Relaxed point defects in PbDy2Te4 (Pnma)

Each is one defect in a periodic cell, named by the atoms that it adds and removes. Nearby atoms may have rearranged, and its site needn't be the most stable one. Unless it was free, the lattice is the bulk crystal's, which may come from another functional.

Dy in place of one Te atom (Dy25Pb12Te47, charge +1), relaxed in r2SCAN+rVV10:
84
Lattice="0 -13.0458 0 -13.7978 0 0 0 0 -15.7645" pbc="T T T"
Te -5.091 -7.542 -15.091
Te -5.095 -3.346 -15.086
Te -5.046 -11.968 -14.953
Te -1.261 -7.604 -14.58
Te -1.259 -3.247 -14.583
Te -1.254 -11.952 -14.548
Dy -8.078 -7.567 -14.493
Dy -8.081 -3.306 -14.495
Dy -8.048 -11.961 -14.392
Dy -12.976 -9.78 -13.887
Dy -12.98 -5.43 -13.939
Dy -12.976 -1.081 -13.883
Te -10.913 -11.954 -13.175
Te -10.92 -7.6 -13.218
Te -10.925 -3.264 -13.216
Pb -3.119 -5.408 -12.873
Pb -3.13 -9.779 -12.845
Pb -3.129 -1.065 -12.843
Te -7.431 -9.71 -12.479
Te -7.422 -1.164 -12.476
Te -7.426 -5.435 -12.436
Te -0.486 -9.791 -11.203
Te -0.472 -5.435 -11.226
Te -0.484 -1.082 -11.202
Pb -10.106 -9.702 -10.834
Pb -10.097 -1.15 -10.839
Pb -10.047 -5.424 -10.73
Te -4 -11.955 -10.504
Te -4.014 -7.585 -10.517
Te -4.015 -3.276 -10.5
Dy -6.049 -9.759 -9.78
Dy -6.048 -1.102 -9.769
Dy -6.07 -5.434 -9.703
Te -8.152 -11.953 -9.402
Dy -1.178 -7.61 -9.184
Dy -1.175 -3.264 -9.182
Dy -1.177 -11.959 -9.148
Te -8.182 -7.6 -9.098
Te -8.178 -3.26 -9.093
Te -11.968 -7.604 -8.569
Te -11.965 -3.266 -8.561
Te -11.944 -11.958 -8.546
Te -1.682 -9.778 -7.139
Te -1.708 -5.438 -7.138
Te -1.688 -1.092 -7.143
Te -5.618 -9.781 -6.819
Te -5.633 -1.084 -6.797
Te -5.572 -5.435 -6.703
Dy -7.804 -11.947 -6.493
Dy -12.489 -9.77 -6.531
Dy -12.51 -5.435 -6.523
Dy -12.5 -1.098 -6.533
Dy -7.651 -7.616 -6.086
Dy -7.662 -3.256 -6.08
Te -9.671 -5.442 -5.194
Te -9.583 -9.88 -5.086
Pb -3.605 -7.739 -5.138
Pb -3.606 -3.121 -5.119
Te -9.592 -0.983 -5.095
Te -13.431 -11.957 -4.566
Te -13.195 -7.622 -4.496
Te -13.196 -3.248 -4.496
Pb -5.147 -11.957 -4.41
Te -6.252 -7.778 -3.398
Te -6.253 -3.108 -3.397
Dy -8.108 -11.963 -2.994
Pb -10.618 -7.563 -2.821
Te -2.813 -5.438 -2.787
Pb -10.612 -3.341 -2.828
Pb -11.197 -11.98 -2.726
Te -2.762 -9.798 -2.682
Te -2.762 -1.09 -2.663
Dy -0.875 -11.962 -1.784
Dy -0.867 -7.59 -1.834
Dy -0.853 -3.296 -1.835
Dy -5.634 -5.443 -1.478
Dy -5.43 -9.79 -1.234
Te -12.489 -5.45 -1.186
Dy -5.429 -1.094 -1.23
Te -12.52 -9.734 -1.124
Te -12.517 -1.162 -1.117
Te -8.508 -9.85 -0.814
Te -8.618 -5.438 -0.809
Te -8.508 -1.027 -0.812

Dy in place of one Te atom (Dy25Pb12Te47, charge +3), relaxed in r2SCAN+rVV10:
84
Lattice="0 -13.0458 0 -13.7978 0 0 0 0 -15.7645" pbc="T T T"
Te -5.059 -11.962 -15.145
Te -5.078 -7.497 -15.06
Te -5.079 -3.371 -15.061
Te -1.251 -7.61 -14.584
Te -1.25 -3.245 -14.583
Te -1.274 -11.952 -14.519
Dy -8.088 -7.554 -14.467
Dy -8.091 -3.309 -14.47
Dy -8.017 -11.954 -14.399
Dy -12.967 -9.79 -13.87
Dy -12.974 -5.431 -13.917
Dy -12.966 -1.072 -13.871
Te -10.89 -11.954 -13.197
Te -10.915 -7.599 -13.208
Te -10.916 -3.263 -13.203
Pb -3.069 -5.423 -12.859
Pb -3.085 -9.764 -12.83
Pb -3.086 -1.081 -12.838
Te -7.404 -9.716 -12.477
Te -7.402 -1.145 -12.479
Te -7.414 -5.43 -12.439
Te -0.468 -9.802 -11.186
Te -0.441 -5.446 -11.202
Te -0.469 -1.077 -11.188
Pb -10.108 -9.7 -10.842
Pb -10.111 -1.149 -10.841
Pb -10.047 -5.425 -10.731
Te -3.999 -11.955 -10.518
Te -4.001 -7.587 -10.497
Te -3.996 -3.279 -10.501
Dy -6.021 -9.753 -9.78
Dy -6.019 -1.115 -9.782
Dy -6.057 -5.432 -9.718
Te -8.169 -11.953 -9.455
Dy -1.165 -7.621 -9.174
Dy -1.163 -3.265 -9.18
Dy -1.191 -11.964 -9.134
Te -8.155 -7.618 -9.085
Te -8.151 -3.243 -9.085
Te -11.936 -11.962 -8.524
Te -11.953 -7.619 -8.547
Te -11.948 -3.262 -8.548
Te -1.712 -9.776 -7.125
Te -1.711 -5.438 -7.13
Te -1.715 -1.107 -7.133
Te -5.696 -9.887 -6.744
Te -5.602 -5.436 -6.713
Te -5.706 -0.991 -6.745
Dy -7.914 -11.958 -6.597
Dy -12.517 -9.781 -6.517
Dy -12.5 -5.439 -6.516
Dy -12.523 -1.098 -6.521
Dy -7.695 -7.617 -6.069
Dy -7.7 -3.252 -6.069
Pb -3.602 -7.634 -5.201
Te -9.684 -5.437 -5.169
Pb -3.59 -3.239 -5.179
Te -9.586 -9.906 -5.022
Te -9.596 -0.963 -5.036
Te -13.488 -11.96 -4.556
Pb -4.632 -11.962 -4.53
Te -13.205 -7.623 -4.491
Te -13.207 -3.252 -4.491
Te -6.261 -7.734 -3.42
Te -6.262 -3.147 -3.423
Dy -8.13 -11.951 -2.956
Pb -10.651 -7.532 -2.786
Te -2.828 -5.439 -2.802
Pb -10.649 -3.356 -2.793
Pb -11.26 -11.973 -2.743
Te -2.802 -9.786 -2.74
Te -2.806 -1.093 -2.72
Dy -0.934 -11.961 -1.753
Dy -0.875 -7.591 -1.846
Dy -0.872 -3.294 -1.846
Dy -5.657 -5.438 -1.48
Dy -5.419 -9.64 -1.229
Te -12.523 -5.446 -1.175
Dy -5.434 -1.232 -1.235
Te -12.549 -9.756 -1.119
Te -12.553 -1.135 -1.12
Te -8.501 -9.845 -0.847
Te -8.638 -5.433 -0.785
Te -8.511 -1.016 -0.85

Dy in place of one Te atom (Dy25Pb12Te47, charge +5), relaxed in r2SCAN+rVV10:
84
Lattice="0 -13.0458 0 -13.7978 0 0 0 0 -15.7645" pbc="T T T"
Te -5.149 -11.961 -14.907
Te -5.15 -7.617 -14.921
Te -5.151 -3.254 -14.926
Te -1.374 -7.618 -14.651
Te -1.332 -11.949 -14.625
Te -1.376 -3.249 -14.648
Dy -8.128 -11.961 -14.463
Dy -8.13 -7.631 -14.308
Dy -8.134 -3.239 -14.317
Dy -13.085 -9.73 -14.097
Dy -13.101 -1.131 -14.097
Dy -13.133 -5.434 -13.961
Te -11.074 -11.961 -13.284
Te -11.035 -7.542 -13.258
Te -11.043 -3.32 -13.284
Pb -3.375 -9.78 -13.185
Pb -3.386 -1.079 -13.187
Pb -3.201 -5.434 -12.956
Te -7.316 -5.429 -12.349
Te -7.715 -9.922 -12.112
Te -7.7 -0.957 -12.118
Te -0.47 -9.748 -11.26
Te -0.466 -1.135 -11.259
Te -0.514 -5.438 -11.226
Dy -9.445 -11.969 -10.854
Pb -11.302 -9.249 -10.783
Pb -11.296 -1.645 -10.79
Te -3.961 -7.52 -10.569
Pb -9.821 -5.438 -10.646
Te -3.964 -3.344 -10.583
Te -4.053 -11.957 -10.528
Dy -5.84 -9.57 -9.737
Dy -5.833 -1.299 -9.727
Dy -6.052 -5.431 -9.577
Dy -1.138 -11.966 -9.25
Dy -1.186 -7.575 -9.155
Dy -1.194 -3.304 -9.154
Te -8.134 -7.641 -9.012
Te -8.131 -3.216 -9.011
Te -11.639 -11.968 -8.618
Te -11.98 -7.51 -8.479
Te -11.99 -3.366 -8.485
Te -1.633 -9.835 -7.191
Te -1.638 -1.044 -7.185
Te -1.714 -5.442 -7.096
Te -5.643 -9.896 -6.776
Te -5.641 -0.99 -6.764
Te -5.51 -5.444 -6.612
Dy -12.445 -9.787 -6.49
Dy -12.446 -1.092 -6.486
Dy -12.555 -5.435 -6.347
Dy -7.628 -7.608 -6.022
Dy -7.625 -3.274 -6.024
Dy -7.613 -11.963 -5.718
Te -9.639 -9.781 -5.166
Te -9.659 -5.441 -5.2
Te -9.641 -1.104 -5.17
Pb -3.559 -11.978 -5.093
Pb -3.65 -7.602 -4.951
Pb -3.644 -3.308 -4.941
Te -13.15 -11.96 -4.536
Te -13.143 -7.671 -4.489
Te -13.148 -3.207 -4.484
Te -6.292 -7.626 -3.302
Te -6.295 -3.257 -3.302
Te -6.187 -11.96 -3.244
Pb -10.543 -11.981 -2.819
Pb -10.492 -7.588 -2.802
Pb -10.49 -3.331 -2.803
Te -2.77 -9.806 -2.638
Te -2.795 -5.451 -2.647
Te -2.77 -1.086 -2.637
Dy -0.745 -11.968 -1.857
Dy -0.747 -7.625 -1.848
Dy -0.748 -3.27 -1.844
Dy -5.568 -9.744 -1.276
Dy -5.619 -5.439 -1.31
Dy -5.573 -1.135 -1.281
Te -12.433 -9.799 -1.218
Te -12.46 -5.449 -1.163
Te -12.436 -1.096 -1.217
Te -8.575 -9.76 -0.638
Te -8.596 -5.439 -0.564
Te -8.573 -1.108 -0.642

Dy in place of one Te atom (Dy25Pb12Te47, charge -1), loosely relaxed in r2SCAN+rVV10:
84
Lattice="0 -13.0458 0 -13.7978 0 0 0 0 -15.7645" pbc="T T T"
Te -5.128 -7.617 -15.086
Te -5.123 -3.277 -15.075
Te -5.08 -11.966 -14.997
Te -1.272 -11.951 -14.576
Te -1.288 -7.587 -14.57
Te -1.287 -3.271 -14.556
Dy -8.093 -7.591 -14.486
Dy -8.084 -3.288 -14.486
Dy -8.052 -11.966 -14.419
Dy -12.968 -5.433 -13.961
Dy -13.008 -9.78 -13.858
Dy -13.007 -1.081 -13.865
Te -10.931 -11.956 -13.172
Te -10.941 -7.613 -13.179
Te -10.942 -3.253 -13.183
Pb -3.212 -9.776 -12.927
Pb -3.141 -5.43 -12.903
Pb -3.205 -1.06 -12.914
Te -7.454 -9.749 -12.454
Te -7.46 -5.438 -12.439
Te -7.46 -1.132 -12.449
Te -0.565 -9.792 -11.217
Te -0.496 -5.435 -11.246
Te -0.558 -1.073 -11.216
Pb -10.088 -9.761 -10.775
Pb -10.094 -1.1 -10.775
Pb -10.084 -5.422 -10.742
Te -4.059 -11.956 -10.534
Te -4.048 -7.597 -10.528
Te -4.051 -3.27 -10.526
Dy -6.091 -9.765 -9.748
Dy -6.088 -5.435 -9.723
Dy -6.09 -1.105 -9.746
Te -8.185 -11.954 -9.154
Dy -1.236 -11.954 -9.158
Dy -1.201 -7.602 -9.201
Dy -1.203 -3.267 -9.204
Te -8.207 -7.597 -9.102
Te -8.209 -3.267 -9.099
Te -12.008 -11.958 -8.605
Te -11.996 -7.598 -8.589
Te -11.992 -3.271 -8.584
Te -1.667 -9.753 -7.155
Te -1.703 -5.433 -7.151
Te -1.679 -1.108 -7.163
Te -5.492 -9.696 -6.832
Te -5.494 -1.168 -6.83
Te -5.569 -5.434 -6.75
Dy -12.471 -9.778 -6.553
Dy -12.488 -1.09 -6.551
Dy -12.516 -5.433 -6.525
Dy -7.391 -11.947 -6.245
Dy -7.608 -7.63 -6.103
Dy -7.61 -3.227 -6.094
Te -9.66 -5.432 -5.257
Te -9.562 -9.898 -5.186
Te -9.577 -0.966 -5.18
Pb -3.618 -7.764 -5.067
Pb -3.611 -3.115 -5.077
Te -13.505 -11.95 -4.652
Te -13.156 -7.633 -4.501
Te -13.183 -3.241 -4.502
Pb -5.738 -11.976 -3.643
Te -6.265 -7.641 -3.395
Te -6.248 -3.247 -3.397
Dy -8.461 -11.974 -2.929
Pb -10.519 -7.569 -2.896
Pb -10.561 -3.293 -2.904
Te -2.717 -9.777 -2.671
Te -2.792 -5.438 -2.733
Te -2.689 -1.108 -2.675
Pb -11.418 -11.947 -2.612
Dy -0.817 -11.972 -1.821
Dy -0.838 -7.572 -1.829
Dy -0.842 -3.326 -1.798
Dy -5.473 -9.823 -1.387
Dy -5.597 -5.443 -1.405
Dy -5.454 -1.072 -1.382
Te -12.441 -5.447 -1.19
Te -12.535 -9.622 -1.053
Te -12.519 -1.255 -1.061
Te -8.566 -9.826 -0.785
Te -8.602 -5.439 -0.787
Te -8.554 -1.064 -0.785

Dy in place of one Te atom (Dy25Pb12Te47, charge -3), loosely relaxed in r2SCAN+rVV10:
84
Lattice="0 -13.0458 0 -13.7978 0 0 0 0 -15.7645" pbc="T T T"
Te -5.129 -7.631 -15.096
Te -5.131 -3.249 -15.097
Te -5.09 -11.957 -14.991
Te -1.28 -11.947 -14.567
Dy -8.085 -7.6 -14.498
Te -1.307 -7.572 -14.538
Dy -8.084 -3.296 -14.491
Te -1.312 -3.278 -14.536
Dy -8.051 -11.973 -14.432
Dy -12.963 -5.426 -13.985
Dy -13.011 -9.774 -13.859
Dy -13.017 -1.091 -13.881
Te -10.937 -11.958 -13.19
Te -10.939 -7.597 -13.162
Te -10.941 -3.261 -13.172
Pb -3.214 -9.743 -12.933
Pb -3.199 -5.373 -12.898
Pb -3.188 -1.022 -12.945
Te -7.463 -9.758 -12.452
Te -7.471 -5.441 -12.434
Te -7.463 -1.129 -12.447
Te -0.528 -5.434 -11.266
Te -0.574 -9.796 -11.213
Te -0.562 -1.08 -11.215
Pb -10.091 -9.771 -10.765
Pb -10.092 -1.057 -10.772
Pb -10.109 -5.407 -10.742
Te -4.069 -11.957 -10.528
Te -4.065 -7.591 -10.525
Te -4.066 -3.272 -10.506
Dy -6.104 -9.78 -9.733
Dy -6.098 -5.429 -9.713
Dy -6.104 -1.09 -9.725
Dy -1.243 -11.966 -9.159
Dy -1.206 -7.591 -9.207
Dy -1.203 -3.279 -9.205
Te -8.19 -11.954 -9.114
Te -8.214 -7.599 -9.113
Te -8.219 -3.257 -9.106
Te -12.015 -11.963 -8.628
Te -12.01 -7.602 -8.594
Te -12.007 -3.27 -8.585
Te -1.693 -9.745 -7.191
Te -1.684 -1.127 -7.181
Te -1.696 -5.437 -7.145
Te -5.453 -9.666 -6.851
Te -5.551 -5.422 -6.756
Te -5.473 -1.189 -6.835
Dy -12.485 -9.802 -6.548
Dy -12.504 -5.439 -6.519
Dy -12.475 -1.071 -6.537
Dy -7.322 -11.934 -6.183
Dy -7.575 -7.616 -6.126
Dy -7.602 -3.227 -6.114
Te -9.546 -9.876 -5.319
Te -9.642 -5.438 -5.281
Te -9.574 -0.991 -5.218
Pb -3.562 -7.825 -4.993
Pb -3.583 -3.088 -5.005
Te -13.592 -11.946 -4.741
Te -13.162 -7.648 -4.5
Te -13.193 -3.242 -4.509
Pb -5.773 -11.955 -3.643
Te -6.245 -7.634 -3.404
Te -6.252 -3.247 -3.397
Dy -8.56 -11.984 -2.922
Pb -10.506 -7.778 -2.939
Pb -10.553 -3.306 -2.948
Te -2.776 -5.434 -2.7
Pb -11.566 -11.905 -2.646
Te -2.659 -9.767 -2.607
Te -2.66 -1.118 -2.621
Dy -0.695 -11.982 -1.788
Dy -0.816 -7.549 -1.781
Dy -0.792 -3.315 -1.766
Dy -5.478 -9.858 -1.431
Dy -5.59 -5.44 -1.4
Dy -5.463 -1.021 -1.424
Te -12.408 -5.454 -1.197
Te -12.499 -9.544 -1.001
Te -12.473 -1.331 -1.009
Te -8.576 -9.815 -0.777
Te -8.584 -5.446 -0.792
Te -8.562 -1.084 -0.774

Dy in place of one Te atom (Dy25Pb12Te47, charge +2, atomic moments summing to 0.7 μB), loosely relaxed in r2SCAN+rVV10:
84
Lattice="0 -13.0458 0 -13.7978 0 0 0 0 -15.7645" pbc="T T T"
Te -5.084 -7.521 -15.079
Te -5.086 -3.352 -15.077
Te -5.038 -11.963 -15.024
Te -1.253 -7.61 -14.582
Te -1.256 -3.245 -14.584
Te -1.26 -11.952 -14.531
Dy -8.081 -7.565 -14.485
Dy -8.085 -3.3 -14.488
Dy -8.025 -11.954 -14.399
Dy -12.965 -9.785 -13.879
Dy -12.973 -5.429 -13.926
Dy -12.965 -1.077 -13.877
Te -10.896 -11.953 -13.186
Te -10.915 -7.599 -13.211
Te -10.917 -3.262 -13.203
Pb -3.09 -5.419 -12.875
Pb -3.107 -1.069 -12.851
Pb -3.102 -9.775 -12.841
Te -7.413 -9.711 -12.475
Te -7.411 -1.152 -12.476
Te -7.421 -5.431 -12.441
Te -0.472 -9.8 -11.196
Te -0.457 -5.445 -11.215
Te -0.475 -1.076 -11.196
Pb -10.098 -9.705 -10.837
Pb -10.1 -1.137 -10.836
Pb -10.045 -5.423 -10.729
Te -3.999 -11.954 -10.513
Te -4.004 -7.588 -10.504
Te -4.004 -3.276 -10.505
Dy -6.031 -9.756 -9.779
Dy -6.031 -1.108 -9.778
Dy -6.061 -5.433 -9.72
Te -8.164 -11.95 -9.413
Dy -1.167 -7.62 -9.18
Dy -1.166 -3.263 -9.185
Dy -1.185 -11.962 -9.138
Te -8.162 -7.61 -9.088
Te -8.16 -3.25 -9.086
Te -11.96 -7.611 -8.551
Te -11.955 -3.266 -8.552
Te -11.943 -11.962 -8.532
Te -1.703 -9.776 -7.132
Te -1.712 -5.439 -7.138
Te -1.706 -1.104 -7.139
Te -5.651 -9.84 -6.771
Te -5.667 -1.038 -6.766
Te -5.597 -5.439 -6.712
Dy -7.847 -11.956 -6.517
Dy -12.508 -9.778 -6.52
Dy -12.508 -5.438 -6.517
Dy -12.515 -1.1 -6.524
Dy -7.684 -7.624 -6.069
Dy -7.692 -3.251 -6.067
Pb -3.614 -7.661 -5.18
Te -9.684 -5.441 -5.175
Pb -3.608 -3.214 -5.167
Te -9.595 -9.89 -5.05
Te -9.601 -0.98 -5.057
Te -13.448 -11.961 -4.55
Pb -4.802 -11.96 -4.481
Te -13.209 -7.622 -4.493
Te -13.21 -3.253 -4.492
Te -6.261 -7.75 -3.407
Te -6.261 -3.127 -3.41
Dy -8.049 -11.957 -3.01
Pb -10.642 -7.549 -2.8
Te -2.828 -5.438 -2.794
Pb -10.638 -3.347 -2.806
Pb -11.196 -11.974 -2.737
Te -2.807 -9.797 -2.719
Te -2.808 -1.084 -2.712
Dy -0.919 -11.963 -1.77
Dy -0.88 -7.596 -1.843
Dy -0.874 -3.287 -1.845
Dy -5.656 -5.437 -1.478
Dy -5.446 -9.728 -1.228
Te -12.523 -5.446 -1.182
Dy -5.451 -1.146 -1.23
Te -12.546 -9.753 -1.125
Te -12.543 -1.139 -1.124
Te -8.513 -9.851 -0.834
Te -8.638 -5.435 -0.794
Te -8.515 -1.014 -0.832

Dy in place of one Te atom (Dy25Pb12Te47, charge +4, atomic moments summing to 0.5 μB), relaxed in r2SCAN+rVV10:
84
Lattice="0 -13.0458 0 -13.7978 0 0 0 0 -15.7645" pbc="T T T"
Te -5.151 -3.238 -14.952
Te -5.174 -11.962 -14.925
Te -5.15 -7.642 -14.949
Te -1.332 -11.952 -14.626
Te -1.362 -7.626 -14.62
Te -1.364 -3.239 -14.623
Dy -8.173 -11.961 -14.451
Dy -8.129 -7.638 -14.337
Dy -8.133 -3.236 -14.343
Dy -13.062 -9.759 -14.084
Dy -13.076 -1.108 -14.081
Dy -13.134 -5.435 -13.95
Te -11.027 -7.546 -13.252
Te -11.034 -3.319 -13.274
Te -11.054 -11.96 -13.151
Pb -3.395 -9.779 -13.165
Pb -3.407 -1.077 -13.166
Pb -3.227 -5.435 -12.881
Te -7.331 -5.432 -12.369
Te -7.697 -9.892 -12.179
Te -7.686 -0.987 -12.181
Te -0.442 -9.743 -11.252
Te -0.437 -1.137 -11.25
Te -0.55 -5.439 -11.217
Pb -11.252 -9.295 -10.779
Pb -11.243 -1.594 -10.789
Dy -9.229 -11.969 -10.682
Te -3.988 -11.959 -10.562
Te -4.032 -7.607 -10.556
Pb -9.83 -5.44 -10.646
Te -4.031 -3.265 -10.559
Dy -5.95 -9.723 -9.701
Dy -5.944 -1.151 -9.693
Dy -6.061 -5.435 -9.603
Dy -1.108 -11.964 -9.25
Dy -1.231 -7.587 -9.161
Dy -1.233 -3.293 -9.16
Te -8.153 -7.655 -9.013
Te -8.149 -3.208 -9.011
Te -11.625 -11.969 -8.601
Te -12.014 -7.51 -8.495
Te -12.016 -3.361 -8.497
Te -1.625 -9.844 -7.183
Te -1.625 -1.035 -7.18
Te -1.722 -5.441 -7.1
Te -5.578 -9.841 -6.735
Te -5.571 -1.047 -6.724
Te -5.516 -5.444 -6.632
Dy -12.439 -9.776 -6.489
Dy -12.44 -1.099 -6.482
Dy -12.555 -5.435 -6.363
Dy -7.626 -7.606 -6.028
Dy -7.625 -3.274 -6.029
Dy -7.597 -11.963 -5.902
Te -9.623 -9.79 -5.185
Te -9.66 -5.441 -5.202
Te -9.625 -1.093 -5.189
Pb -3.57 -11.975 -5.067
Pb -3.655 -7.601 -4.963
Pb -3.657 -3.298 -4.953
Te -13.138 -11.956 -4.533
Te -13.147 -7.662 -4.48
Te -13.153 -3.214 -4.478
Te -6.244 -11.963 -3.321
Te -6.29 -7.616 -3.307
Te -6.295 -3.271 -3.305
Pb -10.512 -11.98 -2.834
Pb -10.489 -7.594 -2.807
Pb -10.489 -3.321 -2.808
Te -2.772 -9.804 -2.632
Te -2.783 -5.445 -2.632
Te -2.772 -1.085 -2.631
Dy -0.741 -11.967 -1.856
Dy -0.751 -7.623 -1.825
Dy -0.75 -3.267 -1.822
Dy -5.59 -9.773 -1.312
Dy -5.603 -5.442 -1.303
Dy -5.593 -1.11 -1.313
Te -12.435 -9.801 -1.217
Te -12.459 -5.447 -1.151
Te -12.435 -1.092 -1.216
Te -8.586 -9.771 -0.667
Te -8.586 -1.101 -0.667
Te -8.591 -5.438 -0.592

Dy in place of one Te atom (Dy25Pb12Te47, charge -2, atomic moments summing to 0.6 μB), loosely relaxed in r2SCAN+rVV10:
84
Lattice="0 -13.0458 0 -13.7978 0 0 0 0 -15.7645" pbc="T T T"
Te -5.131 -7.618 -15.086
Te -5.133 -3.27 -15.081
Te -5.09 -11.96 -14.991
Te -1.277 -11.947 -14.581
Te -1.307 -7.578 -14.556
Dy -8.094 -7.593 -14.489
Dy -8.092 -3.289 -14.486
Te -1.308 -3.274 -14.546
Dy -8.056 -11.966 -14.42
Dy -12.975 -5.43 -13.976
Dy -13.017 -9.774 -13.867
Dy -13.018 -1.086 -13.876
Te -10.941 -11.955 -13.18
Te -10.945 -7.605 -13.169
Te -10.949 -3.257 -13.174
Pb -3.209 -9.746 -12.93
Pb -3.178 -5.394 -12.897
Pb -3.195 -1.028 -12.926
Te -7.464 -9.75 -12.452
Te -7.467 -5.437 -12.437
Te -7.464 -1.13 -12.447
Te -0.515 -5.435 -11.258
Te -0.568 -9.794 -11.216
Te -0.56 -1.077 -11.215
Pb -10.1 -9.76 -10.77
Pb -10.098 -1.076 -10.775
Pb -10.102 -5.412 -10.745
Te -4.066 -11.954 -10.53
Te -4.06 -7.593 -10.525
Te -4.06 -3.271 -10.518
Dy -6.1 -9.77 -9.742
Dy -6.096 -5.431 -9.716
Dy -6.098 -1.097 -9.738
Dy -1.241 -11.961 -9.161
Dy -1.206 -7.597 -9.207
Dy -1.202 -3.276 -9.206
Te -8.189 -11.954 -9.135
Te -8.212 -7.597 -9.108
Te -8.215 -3.262 -9.105
Te -12.011 -11.96 -8.623
Te -12.006 -7.596 -8.594
Te -11.998 -3.274 -8.588
Te -1.679 -9.751 -7.176
Te -1.701 -5.438 -7.15
Te -1.679 -1.12 -7.176
Te -5.473 -9.69 -6.841
Te -5.556 -5.43 -6.754
Te -5.478 -1.179 -6.836
Dy -12.474 -9.79 -6.554
Dy -12.512 -5.435 -6.524
Dy -12.478 -1.082 -6.549
Dy -7.361 -11.95 -6.214
Dy -7.588 -7.626 -6.116
Dy -7.599 -3.23 -6.109
Te -9.65 -5.436 -5.274
Te -9.557 -9.882 -5.233
Te -9.569 -0.983 -5.212
Pb -3.581 -7.802 -5.022
Pb -3.589 -3.094 -5.027
Te -13.538 -11.95 -4.718
Te -13.158 -7.64 -4.505
Te -13.183 -3.241 -4.507
Pb -5.758 -11.974 -3.639
Te -6.254 -7.639 -3.4
Te -6.25 -3.246 -3.398
Dy -8.52 -11.977 -2.93
Pb -10.511 -7.656 -2.926
Pb -10.55 -3.3 -2.934
Te -2.784 -5.44 -2.714
Pb -11.508 -11.949 -2.614
Te -2.688 -9.785 -2.634
Te -2.668 -1.109 -2.635
Dy -0.707 -11.979 -1.81
Dy -0.824 -7.569 -1.805
Dy -0.817 -3.325 -1.782
Dy -5.468 -9.83 -1.399
Dy -5.595 -5.441 -1.405
Dy -5.45 -1.055 -1.392
Te -12.427 -5.452 -1.194
Te -12.5 -9.555 -1.02
Te -12.487 -1.331 -1.022
Te -8.566 -9.822 -0.785
Te -8.597 -5.44 -0.786
Te -8.55 -1.065 -0.78

Pb in place of one Te atom (Dy24Pb13Te47, charge -2), relaxed in r2SCAN+rVV10:
84
Lattice="0 -13.0458 0 -13.7978 0 0 0 0 -15.7645" pbc="T T T"
Te -5.109 -11.96 -15.081
Te -5.165 -7.601 -15.054
Te -5.159 -3.281 -15.051
Te -1.341 -11.958 -14.61
Te -1.337 -7.612 -14.589
Te -1.331 -3.244 -14.593
Dy -8.131 -11.957 -14.358
Dy -8.168 -7.607 -14.425
Dy -8.165 -3.267 -14.425
Dy -13.014 -9.819 -13.91
Dy -13.049 -5.433 -13.94
Dy -13.006 -1.054 -13.907
Pb -10.975 -11.954 -13.292
Te -11.014 -7.567 -13.157
Te -11.008 -3.304 -13.153
Pb -3.266 -9.787 -12.876
Pb -3.224 -5.426 -12.91
Pb -3.28 -1.066 -12.872
Te -7.385 -9.745 -12.42
Te -7.458 -5.436 -12.392
Te -7.377 -1.122 -12.425
Te -0.625 -9.784 -11.237
Te -0.597 -5.436 -11.239
Te -0.632 -1.091 -11.242
Pb -10.221 -10.019 -11.066
Pb -10.218 -0.837 -11.073
Pb -10.103 -5.433 -10.74
Te -4.12 -11.961 -10.48
Te -4.091 -7.614 -10.493
Te -4.091 -3.259 -10.485
Dy -6.181 -9.774 -9.687
Dy -6.119 -5.439 -9.658
Dy -6.184 -1.11 -9.692
Dy -1.263 -11.962 -9.207
Dy -1.242 -7.613 -9.199
Dy -1.241 -3.259 -9.199
Te -8.225 -11.959 -9.048
Te -8.187 -7.573 -9.006
Te -8.191 -3.303 -9.005
Te -12.072 -11.958 -8.604
Te -12.048 -7.6 -8.589
Te -12.049 -3.268 -8.596
Te -1.732 -9.784 -7.135
Te -1.734 -5.434 -7.136
Te -1.725 -1.085 -7.131
Te -5.566 -9.79 -6.702
Te -5.538 -5.442 -6.668
Te -5.566 -1.091 -6.704
Dy -12.525 -9.781 -6.557
Dy -12.519 -1.087 -6.557
Dy -12.534 -5.431 -6.549
Dy -7.673 -11.961 -6.082
Dy -7.665 -7.605 -6.056
Dy -7.662 -3.27 -6.055
Te -9.688 -9.789 -5.226
Te -9.692 -5.438 -5.221
Te -9.684 -1.093 -5.222
Pb -3.679 -11.96 -5.02
Pb -3.659 -7.598 -5.044
Pb -3.658 -3.275 -5.046
Te -13.19 -11.958 -4.507
Te -13.208 -7.611 -4.506
Te -13.2 -3.254 -4.504
Te -6.318 -11.967 -3.371
Te -6.294 -7.619 -3.368
Te -6.294 -3.262 -3.369
Pb -10.568 -11.98 -2.794
Pb -10.575 -7.647 -2.838
Pb -10.565 -3.262 -2.83
Te -2.801 -9.789 -2.638
Te -2.793 -5.439 -2.637
Te -2.795 -1.095 -2.642
Dy -0.778 -11.965 -1.816
Dy -0.781 -7.622 -1.812
Dy -0.775 -3.262 -1.813
Dy -5.653 -9.794 -1.326
Dy -5.648 -5.441 -1.339
Dy -5.646 -1.087 -1.324
Te -12.485 -9.791 -1.159
Te -12.486 -5.45 -1.166
Te -12.481 -1.1 -1.154
Te -8.623 -9.786 -0.72
Te -8.64 -5.438 -0.737
Te -8.618 -1.09 -0.72
